Relaxed surfaces of K3EuV2O8 (P21/m)

Miller indices refer to the conventional cell with roughly a = 7.7 Å, b = 6.1 Å, c = 10.1 Å, beta = 91.1°. A slab's termination, or an adsorbate's site, needn't be the most stable one. Unless it was free, the lattice is the bulk crystal's, which may come from another functional.

A (100) slab (4 Eu, 12 K, 32 O and 8 V atoms, net moment 24 μB), relaxed in r2SCAN:
56
Lattice="5.9404 0 0 0 9.8312 0 0 0 30.5149" pbc="T T F"
O 4.455 8.406 8.043
K 1.485 7.902 8.084
K 4.455 5.442 8.784
O 1.485 5.694 9.336
O 0.095 3.227 9.719
O 2.875 3.227 9.719
V 4.455 8.814 9.679
O 4.455 0.661 10.013
K 1.485 0.81 10.12
V 1.485 4.153 10.09
O 3.024 8.143 10.383
O 5.886 8.143 10.383
Eu 4.455 2.722 11.343
O 4.455 5.179 11.275
Eu 1.485 6.935 11.642
O 1.485 4.538 11.737
O 0.076 1.554 12.604
O 2.894 1.554 12.604
V 4.455 5.555 12.92
K 4.455 8.941 12.923
O 1.485 8.991 12.879
V 1.485 0.826 13.279
O 3.057 6.469 13.344
O 5.854 6.469 13.344
O 4.455 4.036 13.686
K 1.485 4.059 14.257
O 1.485 1.02 14.945
K 4.455 1.859 15.167
K 1.485 7.972 15.348
O 4.455 8.811 15.57
K 4.455 5.773 16.258
O 1.485 5.795 16.829
O 0.086 3.362 17.17
O 2.884 3.362 17.17
V 4.455 9.005 17.236
O 4.455 0.84 17.636
K 1.485 0.89 17.592
V 1.485 4.276 17.595
O 3.046 8.278 17.911
O 5.864 8.278 17.911
O 4.455 5.294 18.778
Eu 4.455 2.896 18.873
O 1.485 4.653 19.24
Eu 1.485 7.11 19.172
O 0.054 1.688 20.132
O 2.916 1.688 20.132
V 4.455 5.678 20.424
K 4.455 9.021 20.395
O 1.485 9.17 20.502
V 1.485 1.017 20.836
O 3.065 6.604 20.796
O 5.845 6.604 20.796
O 4.455 4.137 21.179
K 1.485 4.389 21.731
K 4.455 1.929 22.431
O 1.485 1.426 22.472

A (100) slab (4 Eu, 12 K, 32 O and 8 V atoms, net moment 24 μB), relaxed in r2SCAN with the first 24 atoms held:
56
Lattice="5.9404 0 0 0 9.8312 0 0 0 30.3014" pbc="T T F"
O 0.076 1.666 12.767
O 2.894 1.666 12.767
O 1.485 9.067 12.8
V 4.455 5.628 12.958
K 4.455 9.014 12.951
O 3.052 6.547 13.343
O 5.858 6.547 13.343
V 1.485 0.865 13.352
O 4.455 4.132 13.775
K 1.485 4.093 14.277
O 1.485 0.91 15.024
K 4.455 1.887 15.277
K 1.485 7.944 15.317
O 4.455 8.921 15.571
K 4.455 5.739 16.318
O 1.485 5.699 16.82
V 4.455 8.966 17.243
O 0.082 3.284 17.252
O 2.888 3.284 17.252
K 1.485 0.817 17.644
V 1.485 4.203 17.637
O 4.455 0.764 17.795
O 3.046 8.165 17.828
O 5.864 8.165 17.828
O 4.455 8.95 7.876
K 4.455 1.838 7.958
K 1.485 7.832 7.996
O 1.485 5.459 8.883
K 4.455 5.579 8.912
O 0.073 3.096 9.551
O 2.897 3.096 9.551
V 4.455 8.85 9.584
V 1.485 4.047 9.848
O 3.031 8.033 10.095
O 5.879 8.033 10.095
O 4.455 0.599 10.219
K 1.485 0.709 10.363
O 4.455 5.211 11.312
Eu 4.455 2.816 11.528
O 1.485 4.521 11.473
Eu 1.485 6.94 11.649
O 4.455 5.278 18.759
Eu 4.455 2.874 19.02
Eu 1.485 7.08 19.197
O 1.485 4.622 19.27
O 0.091 1.669 20.094
O 2.879 1.669 20.094
V 4.455 5.676 20.403
O 1.485 9.107 20.372
V 1.485 0.95 20.806
O 3.063 6.606 20.781
O 5.847 6.606 20.781
K 4.455 9.104 20.808
O 4.455 4.124 21.099
K 1.485 4.155 21.845
O 1.485 1.246 22.43

A (10-1) slab (4 Eu, 12 K, 32 O and 8 V atoms, net moment 24 μB), relaxed in r2SCAN with the first 24 atoms held:
56
Lattice="5.9404 0 0 0 12.2929 0 0 0 26.4463" pbc="T T F"
O 3.046 4.927 11.214
O 5.864 4.927 11.214
V 4.455 5.919 11.24
K 4.455 9.299 11.36
Eu 1.485 3.264 11.549
O 4.455 11.994 11.539
V 4.455 1.385 11.804
K 1.485 11.657 11.912
K 1.485 7.007 12.583
O 3.052 1.879 12.67
O 5.858 1.879 12.67
O 4.455 6.873 12.67
O 1.485 4.207 13.776
O 0.082 9.201 13.777
O 2.888 9.201 13.777
K 4.455 4.073 13.864
K 4.455 11.716 14.534
V 1.485 9.695 14.642
Eu 4.455 7.817 14.897
O 1.485 11.379 14.908
K 1.485 1.782 15.086
V 1.485 5.161 15.207
O 0.076 6.153 15.232
O 2.894 6.153 15.232
K 4.455 8.68 7.807
O 0.045 1.357 7.864
O 2.926 1.357 7.864
O 1.485 8.478 7.925
K 4.455 3.631 8.313
V 1.485 1.85 8.653
Eu 4.455 0.052 9.002
O 1.485 3.542 8.966
O 0.016 10.607 9.004
O 2.954 10.607 9.004
V 1.485 9.667 9.119
K 1.485 6.266 9.322
O 4.455 6.887 9.855
O 1.485 1.229 10.237
O 4.455 2.066 10.269
O 1.485 8.886 10.62
O 4.455 2.194 15.826
O 1.485 9.014 16.178
O 4.455 9.851 16.21
O 1.485 4.193 16.591
K 4.455 4.814 17.124
V 4.455 1.413 17.327
O 2.986 0.473 17.442
O 5.924 0.473 17.442
Eu 1.485 11.028 17.444
O 4.455 7.538 17.48
V 4.455 9.23 17.793
K 1.485 7.449 18.133
O 4.455 2.602 18.522
K 1.485 2.4 18.639
O 3.015 9.723 18.582
O 5.896 9.723 18.582

A (10-2) slab (6 Eu, 18 K, 48 O and 12 V atoms, net moment 36 μB), relaxed in r2SCAN with the first 34 atoms held:
84
Lattice="5.9404 0 0 0 17.8331 0 0 0 27.8151" pbc="T T F"
K 1.485 10.046 11.731
O 1.485 17.007 11.693
O 4.455 9.891 11.769
O 1.485 7.008 11.913
K 4.455 6.852 11.951
O 4.455 17.725 11.988
K 1.485 4.283 12.332
O 4.455 15.094 12.425
K 1.485 14.651 12.663
V 4.455 16.591 13.24
O 4.455 4.599 13.29
Eu 1.485 0.612 13.632
V 1.485 7.425 13.582
O 0.082 11.711 13.593
O 2.888 11.711 13.593
O 3.046 2.292 13.876
O 5.864 2.292 13.876
O 0.076 8.351 13.939
O 2.894 8.351 13.939
V 4.455 3.217 14.233
Eu 4.455 10.03 14.183
O 3.052 16.765 14.222
O 5.858 16.765 14.222
O 1.485 6.044 14.525
V 1.485 11.885 14.575
K 4.455 13.825 15.152
O 1.485 13.382 15.39
K 4.455 6.359 15.483
O 1.485 10.751 15.827
O 4.455 3.635 15.902
K 1.485 3.79 15.864
O 1.485 0.752 16.047
K 4.455 0.596 16.084
O 4.455 11.469 16.122
O 1.493 13.073 7.821
K 4.45 13.269 7.771
O 5.823 6.154 7.991
K 1.837 3.085 8.447
O 4.923 3.511 8.36
K 1.471 10.583 8.461
V 4.883 5.072 8.934
O 4.428 10.961 9.185
O 3.205 5.481 9.324
V 1.488 13.783 9.35
O 2.93 0.106 9.45
O 0.081 0.081 9.467
Eu 1.406 6.876 9.596
O 0.015 14.695 9.554
O 2.954 14.705 9.561
O 2.994 8.641 9.715
O 5.892 8.671 9.738
V 4.433 9.534 10.073
Eu 4.465 16.333 10.125
O 5.882 5.141 10.349
V 1.507 0.271 10.393
O 1.486 12.532 10.491
K 4.62 2.175 10.78
O 1.504 1.799 11.176
K 4.455 12.656 11.336
K 1.484 15.82 16.479
O 4.474 8.843 16.639
K 1.65 8.467 17.035
O 4.457 15.944 17.324
V 4.477 10.372 17.422
O 2.912 5.502 17.466
V 1.462 1.109 17.742
Eu 1.495 12.143 17.69
O 0.024 2.002 18.1
O 2.922 1.971 18.077
Eu 4.376 3.767 18.219
O 3.052 10.562 18.348
O 2.985 13.781 18.261
O 5.924 13.771 18.254
O 5.9 10.536 18.365
O 0.234 5.162 18.491
V 4.458 14.693 18.465
O 1.458 17.515 18.63
V 1.913 5.57 18.881
K 4.442 0.06 19.354
K 4.807 7.558 19.368
O 1.953 7.131 19.455
O 2.853 4.489 19.824
K 1.48 15.207 20.044
O 4.464 15.403 19.994

A (111) slab (6 Eu, 18 K, 48 O and 12 V atoms, net moment 36 μB), relaxed in r2SCAN with the first 34 atoms held:
84
Lattice="9.566 0 0 3.5971 10.9088 0 0 0 28.1252" pbc="T T F"
K 2.765 3.215 11.732
K 4.613 0.169 11.892
K 8.642 1.85 12.037
O 5.704 2.897 11.953
O 11.148 10.03 11.976
K 4.521 9.712 12.197
O 9.797 4.456 12.32
O 7.333 5.728 12.752
K 11.479 6.967 12.788
O 3.921 4.857 13.539
V 8.615 4.91 13.486
O 1.128 1.257 13.557
V 10.724 10.125 13.644
O 5.109 7.406 13.823
Eu 7.436 7.865 13.871
O 6.679 0.832 14.027
O 9.398 9.073 13.967
O 6.484 10.077 14.098
O 3.765 1.836 14.159
Eu 5.727 3.043 14.254
O 8.054 3.502 14.302
V 2.439 0.784 14.481
V 4.548 5.999 14.639
O 9.242 6.052 14.586
O 12.035 9.652 14.569
K 1.684 3.942 15.337
O 5.831 5.18 15.373
O 3.366 6.453 15.805
K 8.642 1.197 15.928
O 2.015 0.878 16.149
K 4.522 9.059 16.088
O 7.459 8.012 16.172
K 8.55 10.74 16.233
K 10.398 7.694 16.393
K 4.615 9.346 7.629
O 1.859 1.126 7.815
K 2.792 3.935 7.827
O 11.604 8.545 8.006
O 4.042 6.642 8.235
K 4.338 0.62 8.424
V 2.605 7.167 8.887
O 11.054 5.825 8.978
V 1.24 1.299 9.381
O 4.679 3.194 9.422
O 7.703 6.759 9.421
O 9.511 0.14 9.625
O 8.889 9.387 9.589
O 10.367 2.95 9.71
Eu 11.141 9.942 9.774
O 6.494 1.148 9.889
O 7.366 3.848 9.966
Eu 9.264 5.053 10.105
V 6.068 2.781 10.272
O 2.483 0.874 10.437
O 2.908 7.9 10.413
V 8.278 7.998 10.423
K 5.463 6.064 10.741
O 9.547 7.187 11.19
O 7.112 8.478 11.601
O 6.051 2.43 16.524
O 3.616 3.722 16.935
K 7.7 4.845 17.385
V 4.885 2.911 17.702
O 10.255 3.008 17.712
O 10.681 10.035 17.688
V 7.096 8.128 17.854
Eu 3.899 5.856 18.021
O 5.798 7.061 18.159
O 6.669 9.761 18.236
Eu 2.022 0.967 18.352
O 2.796 7.959 18.416
O 4.274 1.522 18.536
O 3.652 10.768 18.5
O 5.46 4.15 18.704
O 8.484 7.715 18.704
V 11.923 9.61 18.744
O 2.11 5.083 19.147
V 10.558 3.742 19.238
K 8.825 10.289 19.702
O 9.121 4.267 19.89
O 1.559 2.364 20.119
K 10.371 6.974 20.298
O 11.304 9.782 20.31
K 8.548 1.563 20.497
